Relaxed surfaces of SrLa4Pb2GeBi (C2/m)

Miller indices refer to the conventional cell with roughly a = 8.7 Å, b = 16.3 Å, c = 8.7 Å, beta = 94.5°. A slab's termination, or an adsorbate's site, needn't be the most stable one. Unless it was free, the lattice is the bulk crystal's, which may come from another functional.

A (001) slab (4 Bi, 4 Ge, 16 La, 8 Pb and 4 Sr atoms), relaxed in r2SCAN with the first 16 atoms held:
36
Lattice="8.6334 0 0 -4.3167 8.1625 0 0 0 31.495" pbc="T T F"
Bi 5.586 0 12.317
Sr 0 0 13.51
Pb 0 3.384 13.51
Pb 4.317 4.779 13.51
Bi 3.048 0 14.703
La 5.789 2.24 15.04
La 1.472 5.923 15.04
La 1.161 2.22 16.455
La 5.478 5.943 16.455
Ge 7.381 0 16.838
Sr 3.971 0 17.827
Pb 3.971 3.4 17.827
Pb -0.345 4.762 17.827
Ge 0.562 0 18.816
La 6.781 2.22 19.2
La 2.465 5.943 19.2
La 1.453 2.241 8.092
La -2.864 5.921 8.092
Ge 8.084 0 8.591
Sr 4.819 0 8.848
Pb 4.337 3.276 9.125
Pb 0.02 4.887 9.125
Ge 1.323 0 10.328
La 7.239 2.31 10.636
La 2.922 5.853 10.636
La 2.871 2.184 12.03
La -1.446 5.978 12.03
La 2.061 2.213 20.586
La -2.256 5.949 20.586
Bi 4.989 0 20.924
Pb -0.869 3.281 22.159
Pb 3.447 4.882 22.159
Sr 8.103 0 22.508
La 4.89 2.375 23.299
La 0.573 5.787 23.299
Bi 2.581 0 23.44

A (110) slab (8 Bi, 8 Ge, 32 La, 16 Pb and 8 Sr atoms), relaxed in r2SCAN with the first 30 atoms held:
72
Lattice="9.2337 0 0 -0.6459 17.3135 0 0 0 30.8658" pbc="T T F"
Ge 8.648 3.398 12.496
Ge 8.325 12.055 12.496
La 5.924 1.63 12.983
La 5.601 10.286 12.983
Pb 2.991 0.112 13.204
Pb 2.668 8.768 13.204
Pb 4.048 4.485 13.847
Pb 3.725 13.142 13.847
La 1.096 5.864 13.893
La 0.773 14.521 13.893
Bi 7.486 7.656 14.398
Bi 7.163 16.313 14.398
La 0.65 1.777 15.072
La 0.327 10.434 15.072
Sr 7.054 4.598 15.433
Sr 6.731 13.254 15.433
La 4.225 7.418 15.794
La 3.902 16.074 15.794
Bi 6.622 1.539 16.468
Bi 6.299 10.195 16.468
La 3.778 3.331 16.972
Pb 0.826 4.71 17.019
La 3.455 11.987 16.972
Pb 0.503 13.366 17.019
Pb 2.206 0.427 17.661
Pb 1.883 9.084 17.661
La 8.184 7.565 17.883
La 7.861 16.222 17.883
Ge 5.46 5.797 18.37
Ge 5.137 14.453 18.37
Sr 2.089 3.891 7.692
Bi 1.199 0.805 8.623
La 7.769 6.823 8.568
Bi 0.859 9.28 8.645
La 7.406 15.401 8.606
Pb 4.942 4.608 9.185
Pb 4.783 13.282 9.191
La 7.689 2.78 9.422
La 7.497 11.452 9.404
Pb 5.83 8.756 10.124
Pb 6.145 0.048 10.154
La 2.634 15.835 10.192
La 2.946 7.215 10.256
Ge 0.234 5.208 10.703
Ge -0.092 13.931 10.788
La 2.28 11.684 10.974
La 2.572 2.975 11.289
Sr 0.018 0.071 11.639
Sr -0.304 8.772 11.665
La 6.331 5.753 11.907
La 6.035 14.395 11.952
La 7.751 3.456 18.914
La 7.455 12.099 18.959
Sr 5.179 0.468 19.227
Sr 4.856 9.08 19.201
La 1.979 14.877 19.577
La 2.272 6.167 19.892
Ge 4.644 3.92 20.078
Ge 4.318 12.644 20.162
La 1.605 10.636 20.61
Pb 8.287 0.491 20.711
La 1.918 2.017 20.674
Pb 7.955 9.096 20.742
La 6.096 15.072 21.443
La 6.289 6.4 21.462
Pb 9.003 4.57 21.675
Pb -0.391 13.244 21.68
Bi 3.692 8.571 22.221
Bi 3.352 17.047 22.243
La 6.38 2.451 22.26
La 6.016 11.029 22.298
Sr 2.463 13.961 23.174

A (010) slab (4 Bi, 4 Ge, 16 La, 8 Pb and 4 Sr atoms), relaxed in r2SCAN:
36
Lattice="8.6628 0 0 0.6885 8.6059 0 0 0 30.6031" pbc="T T F"
Pb 0 0 7.95
Pb 4.676 4.303 7.953
La 5.897 1.439 8.983
La 3.454 7.167 8.983
La 1.845 2.688 9.074
La 7.507 5.918 9.074
Ge 3.417 0.982 11.185
Bi 7.727 3.136 11.194
Bi 1.624 5.47 11.194
Ge 5.935 7.624 11.185
Sr 0 0 11.259
Sr 4.676 4.303 11.264
La 5.828 1.399 13.43
La 3.523 7.207 13.43
La 1.762 2.709 13.453
La 7.589 5.897 13.453
Pb 0 0 14.628
Pb 4.676 4.303 14.644
Pb 4.331 0 15.959
Pb 0.344 4.303 15.976
La 7.245 1.594 17.15
La 3.179 2.904 17.173
La 6.173 5.702 17.173
La 2.106 7.012 17.15
Sr 4.331 0 19.339
Sr 0.344 4.303 19.344
Bi 1.28 1.167 19.41
Ge 5.59 3.321 19.418
Ge 3.761 5.285 19.418
Bi 8.072 7.439 19.41
La 7.162 1.615 21.529
La 2.189 6.991 21.529
La 3.11 2.864 21.62
La 6.241 5.742 21.62
Pb 4.331 0 22.65
Pb 0.344 4.303 22.653

A (131) slab (6 Bi, 6 Ge, 24 La, 12 Pb and 6 Sr atoms), relaxed in r2SCAN with the first 20 atoms held:
54
Lattice="12.4234 0 0 3.2807 12.2778 0 0 0 27.6085" pbc="T T F"
Sr 8.263 1.091 11.809
Sr 9.904 7.23 11.809
La 5.031 3.124 12.165
La 6.059 7.068 12.188
La 11.142 3.662 12.9
Ge 7.956 4.458 12.892
Pb 1.88 2.776 13.318
Pb 3.509 8.918 13.306
La 5.679 11.679 13.606
Bi 5.822 0.247 13.795
Bi 8.185 9.164 13.813
La 11.608 10.011 14.003
Pb 10.497 0.494 14.302
Pb 12.127 6.636 14.29
Ge 6.051 4.954 14.717
La 2.865 5.749 14.708
La 7.948 2.344 15.42
La 8.976 6.288 15.443
Sr 4.103 2.182 15.799
Sr 5.743 8.321 15.799
Sr 15.603 11.99 7.823
La 11.021 8.097 8.446
La 11.798 12.102 8.422
Ge 13.767 9.589 9.033
Pb 7.797 7.893 9.244
Pb 6.076 1.683 9.292
La 4.507 8.664 9.34
Bi 10.687 1.902 9.688
La 8.05 4.467 9.718
Bi 11.611 5.27 9.796
La 1.669 2.843 10.118
Pb 5.4 11.783 10.209
Pb 3.979 5.479 10.28
La 8.543 10.91 10.676
Ge 11.768 10.046 10.754
La 13.821 7.262 11.313
La 14.745 11.378 11.494
La 12.632 2.135 16.158
La 14.912 10.272 16.164
Ge 5.49 11.689 16.832
La 8.679 10.745 16.915
Pb 11.756 9.771 17.251
Pb 10.007 3.885 17.482
La 12.39 6.619 17.49
Bi 3.283 7.421 17.753
La 5.936 4.992 17.896
Bi 2.343 4.038 18.009
La 9.465 0.371 18.173
Pb 6.309 1.505 18.304
Pb 7.736 7.787 18.37
Ge 3.551 12.265 18.541
La 3.225 1.172 19.187
La 5.137 9.611 19.171
Sr 12.172 2.93 19.784

A (11-1) slab (4 Bi, 4 Ge, 16 La, 8 Pb and 4 Sr atoms), relaxed in r2SCAN with the first 12 atoms held:
36
Lattice="9.2337 0 0 3.7132 11.1294 0 0 0 27.593" pbc="T T F"
Ge 8.648 1.884 12.117
Ge 9.496 4.431 12.12
La 4.363 10.069 12.886
La 2.987 6.054 12.975
La 6.406 4.037 13.212
Bi 10.335 8.94 13.741
Pb 4.048 1.753 13.846
Pb 5.919 7.313 13.852
La 1.096 2.727 14.822
Sr 7.054 0.75 15.079
Sr 8.911 6.315 15.079
La 7.491 9.902 15.335
Bi 0.908 2.477 7.875
Pb 7.554 7.581 8.233
Sr 4.722 10.317 8.162
Sr 2.06 5.532 8.609
La 7.817 3.893 9.495
Bi 11.676 8.624 10.267
Pb 4.74 4.053 10.395
La 5.285 7.148 10.517
Pb 7.03 10.017 10.552
La 2.273 2.093 10.856
La 6.146 0.293 11.291
La 8.707 7.361 11.385
Pb 2.627 5.487 16.354
Bi 7.322 3.754 16.627
Pb 4.549 10.769 16.789
La 5.58 6.703 16.947
La 4.198 2.602 17.036
La 10.997 8.697 17.099
Ge 9.253 11.121 17.708
Ge 8.222 7.684 17.917
La 9.587 5.064 18.58
La 7.859 1.307 18.786
Pb 1.712 1.982 19.043
La 6.953 10.137 19.117

A (111) slab (4 Bi, 4 Ge, 16 La, 8 Pb and 4 Sr atoms), relaxed in r2SCAN with the first 12 atoms held:
36
Lattice="9.2337 0 0 -4.3591 11.9376 0 0 0 26.6757" pbc="T T F"
Sr 0 0 12.191
La 5.924 2.12 12.196
Sr -2.18 5.969 12.191
La -1.049 9.817 12.185
Pb 2.991 1.092 13.335
Pb 0.826 7.066 13.341
La 0.65 3.566 13.711
Ge 5.46 8.765 13.688
La 3.778 5.975 14.185
La 2.369 9.799 14.216
Bi 6.622 4.273 14.939
Bi 7.809 0.997 14.963
La -0.114 10.155 8.291
La 8.36 0.785 8.504
Ge 0.231 3.524 8.498
Pb 5.274 1.217 8.814
La 6.549 4.365 8.793
Bi -1.648 7.459 9.291
Bi -2.819 10.988 9.51
La 2.496 2.23 10.154
La 1.081 5.919 10.219
La 4.562 8.396 10.716
Pb 1.962 10.708 10.682
Ge -0.58 3.169 10.893
Pb 4.121 4.989 10.974
La -3.005 11.205 15.671
La -1.791 7.495 15.828
La 4.641 1.661 15.993
Ge 4.413 8.427 16.243
Pb 2.376 3.935 16.592
Pb -0.006 10.267 16.559
La 1.505 7.177 16.936
La -0.639 3.308 17.496
Sr 2.975 10.859 17.89
Sr 4.998 5.587 18.079
Pb -0.983 6.128 18.722

A (021) slab (4 Bi, 4 Ge, 16 La, 8 Pb and 4 Sr atoms), relaxed in r2SCAN with the first 18 atoms held:
36
Lattice="8.6334 0 0 3.6259 11.8824 0 0 0 26.0368" pbc="T T F"
Bi 9.212 11.015 10.646
La 5.789 2.65 10.889
Pb 8.288 6.409 10.97
La 11.098 8.217 11.055
Sr 0 0 11.465
La 1.161 3.665 11.875
Pb 3.971 5.473 11.96
La 6.471 9.232 12.042
Bi 3.048 0.867 12.285
Ge 7.381 2.419 13.752
La 6.781 5.66 13.761
Pb 3.626 9.558 13.924
La 9.414 11.456 14.144
Sr 3.971 3.138 14.431
La 2.154 6.702 14.719
Pb 7.943 8.6 14.938
La 1.161 0.616 15.102
Ge 9.195 3.856 15.111
La 11.223 11.218 7.987
Pb 4.366 3.218 8.064
Ge 2.993 8.105 8.091
La 1.87 5.167 8.436
Sr 8.305 8.726 8.368
La 2.848 0.497 8.942
Pb 8.703 2.306 8.933
La 5.399 6.269 9.177
Ge 4.894 9.52 9.304
Bi 4.954 5.374 16.617
La 5.117 8.929 16.705
La 6.797 2.514 16.931
Pb 4.039 0.687 16.977
La 10.045 10.057 17.258
Sr 8.045 6.254 17.456
La 2.185 3.351 17.736
Pb 0.266 0.277 18.125
Bi 2.424 7.146 18.183

A (11-2) slab (6 Bi, 6 Ge, 24 La, 12 Pb and 6 Sr atoms), relaxed in r2SCAN with the first 20 atoms held:
54
Lattice="9.2337 0 0 -1.4844 17.0083 0 0 0 27.1591" pbc="T T F"
Bi 7.486 0.931 11.59
Ge 3.976 13.555 11.695
La 2.74 16.583 11.998
Pb 2.668 2.495 12.053
Pb 7.761 10.444 12.38
La 0.885 12.805 12.582
La 7.491 7.132 12.739
La 6.7 14.779 13.061
Sr 1.534 9.075 13.187
La 5.601 3.37 13.313
La 4.81 11.017 13.635
La 2.182 5.344 13.793
Pb 4.539 7.705 13.994
Pb 0.399 15.654 14.322
La 0.327 1.566 14.376
Ge 8.325 4.594 14.68
Bi 6.299 0.21 14.785
Sr 3.39 14.291 15.125
Bi 1.965 11.364 15.464
Ge -0.06 6.98 15.57
Ge 0.109 3.25 8.328
La 8.177 6.065 8.317
Pb 6.875 9.006 8.452
Pb 4.162 0.01 8.569
La 6.481 2.386 8.882
La 2.192 13.824 9.032
Sr 5.561 15.546 9.238
La 2.839 4.174 9.291
La 1.159 0.69 9.694
La 0.399 10.055 9.663
La 6.108 11.803 9.97
Pb -0.766 14.127 10.001
Pb 5.822 5.198 10.438
La 4.443 8.269 10.537
Bi 1.266 6.906 10.582
Ge 3.077 11.209 10.843
Sr -0.315 3.912 11.4
La 8.02 10.035 15.971
Pb 6.429 12.926 15.966
Pb 3.741 3.83 16.171
La 6.15 6.197 16.537
La 3.371 0.431 16.653
La 2.375 8.301 16.899
La 0.229 13.766 17.271
Sr 6.614 2.549 17.532
La 0.789 4.297 17.454
La 5.781 15.684 17.512
Pb 5.335 9.163 17.64
Pb 0.356 0.917 17.724
Ge 2.921 14.92 18.127
La 3.827 12.011 18.197
Bi 0.788 10.621 18.795
Bi 7.58 5.135 19.314
Sr 7.847 8.329 19.672

A (31-1) slab (8 Bi, 8 Ge, 32 La, 16 Pb and 8 Sr atoms), relaxed in r2SCAN with the first 36 atoms held:
72
Lattice="12.4234 0 0 -4.9255 17.8126 0 0 0 25.431" pbc="T T F"
La 10.025 5.45 10.624
La 0.77 8.322 10.57
Ge 5.55 15.612 10.593
Pb 6.394 0.591 10.768
Pb 3.921 9.509 10.771
Bi 1.719 0.936 11.214
Sr 4.16 3.089 11.341
La -2.147 11.584 11.318
Sr 1.697 11.996 11.341
La -3.687 15.25 11.302
La 7.082 8.741 11.379
La 5.542 12.407 11.363
Bi 6.601 5.243 11.467
Pb 1.926 5.588 11.913
Pb -0.526 14.482 11.911
La 10.719 0.729 12.057
Ge -2.155 8.38 12.088
La 2.625 15.669 12.111
La 7.393 2.505 13.32
Ge -0.251 9.795 13.343
La -0.701 17.445 13.374
Pb 10.544 3.692 13.52
Pb 8.092 12.587 13.518
Bi 3.416 12.931 13.964
La 1.281 2.924 14.129
La 4.476 5.767 14.068
Sr 8.32 6.179 14.09
La -0.259 6.59 14.113
La 2.936 9.434 14.052
Sr 5.858 15.085 14.09
Bi -4.125 17.239 14.217
Pb 6.097 8.665 14.66
Pb 3.623 17.584 14.663
Ge 4.468 2.563 14.838
La -0.007 12.725 14.807
La 9.248 9.853 14.861
La 6.719 14.082 8.009
Sr -2.454 8.972 8.122
Pb -2.74 15.442 8.055
Pb -0.111 6.415 8.248
La 3.619 11.306 8.221
Ge 3.942 3.436 8.271
Sr 7.397 17.807 8.38
Bi 7.431 6.807 8.528
Bi 0.238 11.143 8.529
La 6.955 3.49 8.626
La 3.848 0.469 8.751
La 0.255 14.411 8.798
La 3.685 17.307 8.777
Pb 10.111 2.396 9.087
Pb 7.594 11.305 9.126
La 1.019 3.689 9.346
La 4.112 6.355 9.262
Ge 3.626 14.157 9.337
Ge 6.392 4.018 16.094
La -3.425 14.486 16.085
La 5.905 11.82 16.169
Pb 2.424 6.869 16.305
Pb -0.093 15.778 16.344
La 9.762 3.763 16.633
La 6.332 0.868 16.654
La 6.169 17.705 16.68
La 3.063 14.684 16.805
Bi 9.779 7.031 16.902
Bi 2.587 11.368 16.903
Sr 2.621 0.368 17.051
La 6.399 6.869 17.209
Pb -2.295 11.759 17.183
Ge 6.076 14.738 17.16
Sr 0.048 9.202 17.309
Pb 0.334 2.733 17.376
La 3.299 4.093 17.422

A (11-3) slab (8 Bi, 8 Ge, 32 La, 16 Pb and 8 Sr atoms), relaxed in r2SCAN with the first 36 atoms held:
72
Lattice="9.2337 0 0 2.5518 23.8996 0 0 0 25.5134" pbc="T T F"
La 7.814 2.989 10.621
Ge 4.299 9.497 10.632
La 8.476 23.084 10.577
Pb 8.084 6.316 10.804
Pb 4.758 18.258 10.806
Bi 6.325 13.84 11.239
La 3.202 21.131 11.334
La 2.505 1.054 11.371
Sr 1.857 4.833 11.378
La 1.208 8.613 11.385
La 3.063 12.435 11.422
Sr 7.749 16.783 11.378
Bi 9.174 19.726 11.517
Pb 10.741 15.308 11.95
Pb 4.862 3.351 11.952
Ge 8.648 0.17 12.124
La 5.133 6.678 12.135
La 7.023 10.483 12.178
La 4.44 15.967 13.335
Ge 0.263 2.38 13.389
La 6.33 19.772 13.378
Pb 9.955 11.142 13.564
Pb 6.6 23.099 13.561
Bi 2.288 6.724 13.996
La 6.406 1.497 14.143
Sr 3.713 9.667 14.135
La 8.399 14.015 14.092
La 10.254 17.837 14.128
Sr 9.606 21.617 14.135
La 8.261 5.319 14.179
Bi 5.138 12.61 14.275
Pb 6.704 8.192 14.707
Pb 3.378 20.134 14.71
La 2.987 3.366 14.936
Ge 7.164 16.953 14.882
La 3.648 23.461 14.892
La 2.506 10.152 8.048
Pb 3.011 13.374 8.091
La 0.753 6.369 8.155
Ge 8.187 16.636 8.338
Sr 11.776 23.877 8.315
Pb 5.715 1.556 8.437
Sr 5.885 11.859 8.527
Bi 1.302 3.146 8.585
Bi 10.355 20.9 8.576
La 4.368 4.421 8.701
La 7.243 19.53 8.741
La 6.354 8.079 8.795
La 5.317 15.728 8.782
Pb 8.752 10.254 8.994
La 9.261 13.922 9.306
Pb 5.602 22.421 9.323
Ge 3.337 7.248 9.37
La 10.902 17.639 9.413
La 9.795 8.811 16.101
Ge 8.126 19.203 16.143
Pb 5.861 4.029 16.191
La 2.202 12.528 16.207
Pb 2.71 16.197 16.519
La 6.146 10.722 16.731
La 5.109 18.371 16.718
La 4.22 6.92 16.773
La 7.094 22.029 16.813
Bi 1.107 5.55 16.938
Bi 10.16 23.304 16.929
Sr 5.578 14.591 16.986
Pb 3.196 0.995 17.076
Sr 8.92 2.573 17.198
Ge 3.276 9.815 17.176
Pb 8.452 13.076 17.422
La 10.71 20.081 17.358
La 8.956 16.298 17.465

A (130) slab (12 Bi, 12 Ge, 48 La, 24 Pb and 12 Sr atoms), relaxed in r2SCAN with the first 42 atoms held:
108
Lattice="15.3079 0 0 -1.1688 17.286 0 0 0 29.438" pbc="T T F"
La 15.107 2.836 12.099
La 14.522 11.479 12.099
Sr 3.36 4.223 12.419
Sr 2.775 12.866 12.419
La 6.921 5.611 12.74
La 6.336 14.254 12.74
Bi 2.578 1.123 13.045
Pb 8.524 8.569 12.98
Bi 1.994 9.766 13.045
Pb 7.939 17.212 12.98
La 6.091 1.478 13.463
La 5.507 10.121 13.463
La 12.558 5.647 13.587
La 11.973 14.29 13.587
Pb 9.551 4.297 14.145
Pb 8.966 12.94 14.145
Ge 0.475 5.289 14.194
Ge -0.109 13.932 14.194
La 11.707 1.513 14.276
La 11.123 10.156 14.276
Sr 0 0 14.719
Sr -0.584 8.643 14.719
Ge 14.248 3.354 15.245
La 3.017 7.13 15.162
Ge 13.664 11.997 15.245
La 2.432 15.774 15.162
Pb 5.173 4.346 15.293
Pb 4.588 12.989 15.293
La 2.166 2.996 15.851
La 1.582 11.639 15.851
La 8.632 7.165 15.975
La 8.048 15.808 15.975
Bi 12.145 7.52 16.393
Bi 11.561 16.163 16.393
Pb 6.2 0.074 16.458
Pb 5.615 8.717 16.458
La 7.803 3.032 16.698
La 7.219 11.675 16.698
Sr 11.364 4.42 17.019
Sr 10.779 13.063 17.019
La -0.383 5.807 17.339
La -0.968 14.45 17.339
Sr 10.107 4.216 7.838
Bi 10.713 7.532 7.865
La 13.913 13.895 8.146
Pb -0.221 16.781 8.435
Bi 10.399 0.845 8.492
Pb 0.147 9.524 8.939
La 13.829 6.557 9
La 4.23 13.83 9.02
La 13.564 1.335 9.052
La 4.694 5.217 9.061
La 12.227 10.036 9.173
Pb 1.154 12.509 9.386
Pb 1.468 4.246 9.488
Sr 7.161 8.313 9.729
La 3.207 1.434 9.78
Ge 7.704 4.983 9.807
Ge 7.13 13.794 9.826
La 3.234 9.971 9.933
Sr 6.237 17.24 9.858
Pb 11.903 12.985 10.547
Pb 12.451 4.085 10.606
La 9.663 15.608 10.569
Ge 5.674 11.768 10.726
Ge 6.125 3.099 10.762
La 10.281 6.626 10.989
La 8.882 11.644 11.234
La 9.46 2.721 11.257
La -0.016 15.537 11.411
Bi 3.558 15.949 11.448
Bi 4.318 7.318 11.539
La 0.843 6.963 11.576
Pb 12.965 8.447 11.882
Pb 12.312 17.172 11.931
Pb 1.827 0.114 17.507
Pb 1.174 8.839 17.556
Bi 9.822 9.968 17.899
La 13.296 10.323 17.862
Bi 10.581 1.337 17.99
La 14.155 1.749 18.027
La 5.257 5.642 18.204
La 4.679 14.565 18.181
La 3.858 10.66 18.449
Ge 8.466 5.518 18.712
Ge 8.014 14.187 18.676
Pb 1.688 13.202 18.832
La 4.476 1.678 18.869
Pb 2.236 4.301 18.891
La 10.905 7.315 19.505
Sr 7.903 0.046 19.58
Ge 7.009 3.492 19.612
Ge 6.435 12.303 19.631
Sr 6.979 8.973 19.709
La 10.932 15.852 19.658
Pb 12.671 13.04 19.95
Pb 12.985 4.777 20.052
La 1.912 7.25 20.265
La 9.909 3.456 20.418
La 0.31 10.729 20.438
La 9.445 12.069 20.377
La 0.576 15.951 20.386
Pb 13.992 7.762 20.499
Bi 3.74 16.441 20.946
Pb 14.36 0.505 21.003
La 0.227 3.391 21.292
Bi 3.427 9.755 21.573
Sr 4.032 13.07 21.6

A (20-1) slab (6 Bi, 6 Ge, 24 La, 12 Pb and 6 Sr atoms), relaxed in r2SCAN with the first 25 atoms held:
54
Lattice="12.4234 0 0 -1.6974 12.3068 0 0 0 27.5106" pbc="T T F"
La 7.551 1.302 11.73
La 10.467 4.649 11.73
Pb 4.4 2.504 11.8
Sr 6.623 5.055 11.8
Pb 8.846 7.606 11.8
La 2.778 5.462 11.87
La 5.695 8.808 11.87
La -0.416 8.219 12.565
La 2.527 11.596 12.565
Ge 2.77 8.413 13.336
Bi -0.897 11.609 13.432
Sr 10.783 1.43 13.79
Pb 0.594 3.993 13.79
Pb 6.852 11.173 13.79
Bi 8.342 3.557 14.148
Ge 4.675 6.753 14.244
La 4.918 3.57 15.015
La 7.861 6.947 15.015
La 1.75 6.358 15.711
La 4.667 9.705 15.711
Pb 4.743 0.355 15.78
La 1.592 1.557 15.85
Pb 11.022 7.56 15.78
Sr 0.822 10.111 15.78
La 9.401 10.517 15.85
Sr 12.386 0.033 7.906
La 8.613 0.915 8.191
La 10.997 3.649 8.191
Pb 1.83 3.622 8.371
Pb 7.388 9.999 8.371
La 5.089 3.355 8.793
La 8.097 6.807 8.793
Sr 2.396 8.739 9.153
Ge 8.095 3.772 9.264
Bi 4.88 6.574 9.416
Pb 0.163 6.071 9.601
Pb 4.734 11.316 9.601
Bi 0.032 10.8 10.16
Ge 10.677 1.522 10.403
La 1.193 1.846 11.146
La 9.06 10.873 11.146
La 7.951 1.08 16.458
La 10.742 4.283 16.458
Ge 10.913 1.316 16.985
Bi 7.472 4.315 17.394
Pb 2.444 3.932 17.967
Pb 7.165 9.349 17.967
Sr 5.049 6.427 18.229
Bi 2.49 8.657 18.279
Ge -0.699 11.437 18.336
La -0.769 8.535 18.729
La 2.166 11.902 18.729
La 0.34 1.921 19.249
La 8.87 11.708 19.249

A (13-1) slab (6 Bi, 6 Ge, 24 La, 12 Pb and 6 Sr atoms), relaxed in r2SCAN with the first 20 atoms held:
54
Lattice="11.7325 0 0 2.9655 12.5488 0 0 0 28.0395" pbc="T T F"
Sr 2.944 7.723 11.953
Sr 8.81 7.723 11.953
La 2.122 3.817 12.35
La 9.61 3.889 12.288
Bi 11.752 6.632 12.887
La 11.764 10.032 12.898
Pb 2.922 0.695 13.516
Pb 8.789 0.684 13.504
La 5.876 2.318 13.659
Ge 4.524 5.308 14.021
Ge 7.208 5.311 14.019
La 5.856 8.301 14.38
Pb 2.944 9.934 14.536
Pb 8.81 9.924 14.523
La 11.701 0.587 15.141
Bi 11.713 3.986 15.153
La 9.61 6.802 15.69
La 2.122 6.73 15.752
Sr 2.922 2.896 16.086
Sr 8.789 2.896 16.086
Sr 14.497 12.439 7.867
Bi 5.807 11.468 8.297
La 3.787 8.639 8.543
La 8.068 8.965 8.534
La 3.067 2.159 9.094
Pb 2.974 5.545 9.324
Pb 8.755 5.826 9.269
La 11.746 7.122 9.552
Ge 13.202 10.111 9.91
Ge 10.4 10.024 10.097
La 8.637 0.466 10.314
Pb 11.667 2.192 10.291
Pb 5.931 2.175 10.446
La 5.904 5.382 10.878
Bi 5.877 8.897 11.07
La 3.752 11.626 11.535
La 8.061 11.581 11.592
La 6.656 11.635 16.417
La 10.92 11.576 16.596
Bi 5.864 1.778 17.002
La 5.82 5.297 17.172
Pb 11.71 8.44 17.5
Pb 5.651 8.566 17.712
La 2.783 10.217 17.724
Ge 10.313 0.645 17.98
Ge 1.42 0.543 18.105
La 11.681 3.541 18.479
Pb 2.897 4.966 18.691
Pb 8.716 5.05 18.771
La 8.762 8.477 18.858
La 8.03 1.798 19.514
La 3.742 1.978 19.512
Bi 8.734 11.707 19.679
Sr 5.653 10.808 20.147

A (120) slab (8 Bi, 8 Ge, 32 La, 16 Pb and 8 Sr atoms), relaxed in r2SCAN with the first 36 atoms held:
72
Lattice="8.6628 0 0 1.3769 23.7224 0 0 0 26.1337" pbc="T T F"
Bi 1.979 12.71 10.781
Ge 3.418 0.713 10.91
La 4.22 21.185 10.934
Pb 4.676 5.462 11.092
La 2.096 9.167 11.055
Pb 1.033 17.312 11.08
La 3.876 15.501 11.194
La 1.752 3.51 11.344
Sr 0 0 11.586
Sr 5.02 11.861 11.586
La 8.288 20.212 11.829
La 6.164 8.222 11.979
Pb 9.007 6.411 12.092
La 7.943 14.555 12.118
Pb 5.364 18.26 12.08
La 5.819 2.538 12.239
Ge 6.622 23.009 12.263
Bi 8.061 11.012 12.391
Bi 2.323 21.449 13.742
La 3.188 6.201 13.895
Ge 3.762 9.453 13.871
Pb 8.663 2.329 14.041
La 2.44 17.906 14.016
Pb 5.02 14.201 14.053
La 2.843 0.517 14.155
La 2.096 12.249 14.305
Sr 9.007 8.739 14.547
Sr 5.364 20.6 14.547
La 7.255 5.229 14.79
La 6.508 16.961 14.94
Pb 4.331 3.277 15.042
Pb 9.351 15.15 15.053
La 8.288 23.295 15.079
Ge 5.589 8.026 15.224
La 6.164 11.277 15.2
Bi 8.405 19.752 15.353
Bi 1.702 3.921 7.833
La 4.009 12.621 8.102
Pb 5.512 20.569 8.078
Ge 4.349 15.708 8.213
La 1.782 0.304 8.316
Pb 9.078 8.546 8.37
La 3.136 6.805 8.473
Sr 0.982 15.025 8.548
Sr 4.649 3.044 8.627
La 2.973 18.481 8.595
Pb 5.003 9.55 9.029
La 7.793 11.387 9.087
Pb 1.376 21.376 9.109
La 7.29 23.05 9.087
La 7.746 5.719 9.198
La 6.663 17.652 9.201
Bi 7.721 2.224 9.393
Ge 6.295 14.261 9.382
Bi 1.286 6.515 16.741
Ge 4.089 18.2 16.751
La 1.261 3.02 16.936
La 3.721 14.809 16.933
La 3.094 9.411 17.046
Pb 9.008 11.086 17.025
La 2.591 21.075 17.047
Pb 5.381 22.912 17.105
Sr 4.358 5.695 17.507
La 7.411 13.981 17.539
Sr 9.402 17.437 17.586
La 5.871 1.934 17.661
Pb 8.592 0.194 17.764
La 7.225 8.435 17.818
Ge 6.035 16.753 17.921
La 6.375 19.84 18.032
Pb 4.872 11.893 18.056
Bi 7.305 4.819 18.301
